Relaxed point defects in WMnPt6 (P4/mmm)

Each is one defect in a periodic cell, named by the atoms that it adds and removes. Nearby atoms may have rearranged, and its site needn't be the most stable one. Unless it was free, the lattice is the bulk crystal's, which may come from another functional.

One Pt vacancy (Mn8Pt47W8, net moment 30.9 μB), relaxed in r2SCAN:
63
Lattice="-7.8435 -7.8435 0 0 7.8435 7.9006 -15.6869 15.6869 15.8011" pbc="T T T"
W -7.832 -7.832 0
W -3.933 -3.933 0
Pt -1.961 -1.961 0
Pt -7.789 -5.883 1.833
Pt -5.883 -3.977 1.833
Pt -3.924 -1.963 1.931
Pt -1.959 0.003 1.931
Mn -9.804 -1.961 3.95
Mn -5.883 -1.961 3.95
Pt -7.828 0.016 3.972
Pt -3.938 0.016 3.972
Mn -5.883 1.961 3.992
Mn -1.961 1.961 3.95
Pt -3.938 3.906 3.972
Pt -9.802 0.003 5.97
Pt -3.924 5.881 5.97
Pt -7.789 1.961 6.067
Pt -5.883 3.867 6.067
Pt -13.726 1.961 7.901
Pt -9.806 1.961 7.901
W -11.766 3.921 7.901
W -7.832 3.91 7.901
Pt -9.804 5.883 7.901
Pt -5.883 5.884 7.901
W -7.843 7.844 7.901
W -3.922 7.844 7.901
Pt -15.686 1.961 9.833
Pt -11.766 1.961 9.833
Pt -13.726 3.921 9.833
Pt -9.802 3.919 9.831
Pt -11.768 5.885 9.831
Pt -7.841 5.881 9.831
Pt -9.806 7.846 9.831
Pt -5.883 7.844 9.833
Pt -11.781 7.859 11.829
Mn -17.648 5.883 11.851
Mn -13.726 5.883 11.851
Mn -9.804 9.804 11.851
Pt -7.828 11.749 11.872
Pt -17.65 7.846 13.871
Pt -13.726 7.844 13.869
Pt -15.686 9.804 13.869
Pt -11.766 9.804 13.869
Pt -13.726 11.765 13.869
Pt -9.802 11.762 13.871
Pt -11.768 13.728 13.871
Pt -7.841 13.724 13.871
W -19.62 7.855 15.801
Pt -17.646 9.804 15.801
W -15.686 11.764 15.801
Pt -13.726 13.725 15.801
Pt -19.663 9.804 17.635
Pt -13.726 15.742 17.635
Pt -17.65 11.762 17.732
Pt -15.684 13.728 17.732
Pt -23.515 11.749 19.73
Pt -19.625 11.749 19.73
Pt -15.671 15.703 19.73
Mn -13.726 17.648 19.709
Pt -17.65 19.606 21.771
Pt -15.684 21.572 21.771
Pt -21.57 15.742 21.868
Pt -19.663 17.648 21.868
